Relaxed structures from a DFT study of N on O's site in amorphous In-Ga-Zn oxide (In:Ga:Zn = 1:3:2)

They can include metastable forms and reference structures, such as a clean host or a free molecule. Learned potentials proposed many of the starting structures, and made any amorphous part.

A periodic cell (Ga36In12NO95Zn24, charge -1), relaxed in HSE06:
168
Lattice="12.777 0 0 0 12.777 0 0 0 12.777" pbc="T T T"
O 0.51 9.503 0.243
O 10.332 1.2 0.313
Ga 6.737 2.537 0.299
O 2.765 7.211 0.283
O 8.791 11.378 0.361
O 0.58 12.658 0.391
Ga 2.396 5.23 0.794
O 5.163 8.366 0.752
O 3.143 10.127 1.047
O 3.623 0.926 1.1
O 1.485 3.155 1.132
O 9.812 6.23 1.233
Zn 1.294 10.991 1.164
Ga 7.417 12.235 1.234
Zn 8.248 5.068 1.331
In 11.781 5.686 1.333
O 5.8 11.394 1.335
Zn 1.686 1.042 1.507
Ga 6.831 7.83 1.535
Ga 3.495 8.431 1.6
O 6.625 5.998 1.702
O 3.812 4.709 1.811
In 9.877 9.824 1.825
Zn 11.39 0.53 1.875
Zn 4.17 2.753 1.907
O 1.011 5.805 1.926
O 6.154 2.591 2.044
O 11.328 11.389 2.228
In 4.009 11.88 2.284
O 8.072 8.925 2.499
O 11.523 3.998 2.628
Ga 0.469 3.346 2.668
O 8.608 3.799 2.735
O 0.255 1.496 2.833
O 1.925 12.035 2.809
O 8.005 12.041 2.943
In 5.013 5.898 3.095
O 3.308 7.451 3.108
O 10.242 1.265 3.288
O 11.265 8.963 3.266
Ga 10.124 3.034 3.368
Ga 7.04 3.241 3.514
O 6.021 7.819 3.523
O 3.381 2.394 3.698
O 3.768 10.277 3.699
Ga 11.826 10.652 3.828
O 5.171 12.73 3.83
In 1.543 6.394 3.96
Ga 6.65 11.772 4.126
O 1.101 4.152 4.181
O 12.196 6.467 4.192
O 5.995 4.519 4.298
Ga 7.561 8.656 4.337
Zn 9.317 12.763 4.295
Zn 0.955 0.772 4.426
Zn 4.519 8.712 4.376
Ga 2.346 11.065 4.508
Ga 2.84 3.773 4.716
Ga 10.872 7.87 4.716
O 0.629 10.394 4.693
O 7.748 2.324 4.936
O 3.464 5.482 4.894
Zn 4.179 1.144 4.951
O 9.261 8.956 5.019
O 10.658 11.5 5.039
O 6.608 10.174 5.087
O 10.369 3.57 5.159
Ga 11.502 5.082 5.226
O 2.479 0.043 5.381
O 10.085 6.306 5.396
O 7.669 12.504 5.551
O 1.647 7.366 5.809
O 12.597 1.352 5.926
O 7.324 7.417 5.954
Ga 8.836 3.25 6.147
Zn 6.165 4.827 6.139
O 4.559 8.171 6.226
Zn 0.774 9.052 6.167
Ga 10.085 10.199 6.223
O 5.315 2.092 6.258
O 11.453 8.835 6.321
O 2.75 10.484 6.324
O 2.446 3.169 6.414
Ga 6.936 1.216 6.501
Ga 8.781 6.481 6.641
Ga 0.651 2.828 6.698
O 12.48 4.435 6.672
O 8.033 4.789 6.713
Ga 7.022 11.078 6.819
In 3.273 6.51 6.862
Ga 6.169 8.12 7.142
Ga 2.404 12.141 7.22
Ga 11.909 0.301 7.315
O 8.355 1.998 7.405
O 8.661 10.474 7.385
Zn 3.986 2.644 7.507
Ga 3.838 9.579 7.508
O 5.086 5.495 7.56
O 6.356 12.577 7.718
O 5.81 9.888 7.772
O 11.063 11.434 7.813
O 0.678 12.148 7.806
O 3.276 0.802 8.041
O 9.569 7.159 8.102
O 0.752 9.233 8.118
Zn 11.263 8.069 8.224
Zn 0.318 5.2 8.297
O 10.888 1.399 8.386
O 3.213 8.112 8.386
O 0.679 2.296 8.457
O 2.119 5.829 8.604
O 3.446 11.05 8.696
Ga 12.639 10.704 8.768
Zn 4.778 12.519 8.798
O 6.458 7.615 8.874
Ga 1.487 7.722 9.035
Zn 8.981 1.584 9.175
Ga 5.82 5.913 9.242
O 12.495 6.881 9.172
In 9.517 10.843 9.282
Zn 2.249 1.739 9.395
O 3.969 3.258 9.367
Ga 11.816 2.519 9.47
O 11.264 9.598 9.624
Zn 8.49 7.252 9.695
O 7.485 5.401 9.803
Zn 6.283 9.455 9.821
O 12.472 4.194 9.875
O 8.335 9.281 10.014
O 7.114 2.547 10.067
Zn 3.068 4.947 10.124
O 9.814 3.081 10.33
O 8.805 12.66 10.313
Ga 5.331 2.566 10.39
O 0.721 11.284 10.406
O 5.095 0.685 10.483
In 2.665 10.345 10.507
Ga 8.172 3.968 10.636
O 4.662 5.911 10.638
O 1.642 8.488 10.719
In 11.625 5.771 10.864
O 4.483 9.158 10.859
O 12.368 1.656 11.029
Zn 6.887 12.75 10.984
O 9.697 6.376 11.05
O 2.297 1.672 11.278
O 6.613 10.85 11.274
O 11.14 11.774 11.398
Ga 0.005 12.685 11.456
In 11.707 9.747 11.692
O 2.028 4.835 11.786
Zn 4.451 7.422 11.751
O 3.517 11.752 11.788
In 0.791 3.171 11.912
Ga 3.774 0.814 11.994
Zn 8.253 9.723 11.95
Ga 9.654 12.641 12.07
O 5.081 2.631 12.219
Zn 10.297 2.906 12.279
O 12.431 6.904 12.404
Ga 1.172 7.901 12.403
O 8.095 3.733 12.536
O 11.71 4.219 12.505
In 4.991 10.366 12.508
Ga 9.414 7.342 12.597
O 7.625 7.898 12.604
N 10.085 9.06 12.688
O 7.351 0.819 12.761
